Relaxed structures from a DFT study of rutile TiO2; (100) film strained 50% of the way to the lattice of IrO2

They can include metastable forms, forms that only their symmetry keeps from distorting, and reference structures, such as a clean host or a free molecule. Many lattices were held, and may come from another functional. Learned potentials proposed many of the starting structures, and made any amorphous part.

A crystal, started in the rutile structure (TiO2), relaxed in PBEsol while clamped as a (100) film:
{"group": "Pnn2", "cell": {"a": 4.533, "b": 4.563, "c": 3.047}, "sites": [["O", "4c", 0.1977, 0.3047, 0.5158], ["Ti", "2b", 0, 0.5, 0.9677]]}

A crystal, started in the rutile structure (TiO2), relaxed in r2SCAN+rVV10 while clamped as a (100) film:
{"group": "Pnn2", "cell": {"a": 4.529, "b": 4.546, "c": 3.056}, "sites": [["O", "4c", 0.1967, 0.3047, 0.5121], ["Ti", "2b", 0, 0.5, 0.9752]]}

A crystal, started in the rutile structure (TiO2), relaxed in LDA while clamped as a (100) film:
{"group": "Pnn2", "cell": {"a": 4.496, "b": 4.506, "c": 3.029}, "sites": [["O", "4c", 0.1965, 0.3045, 0.5111], ["Ti", "2b", 0, 0.5, 0.9772]]}
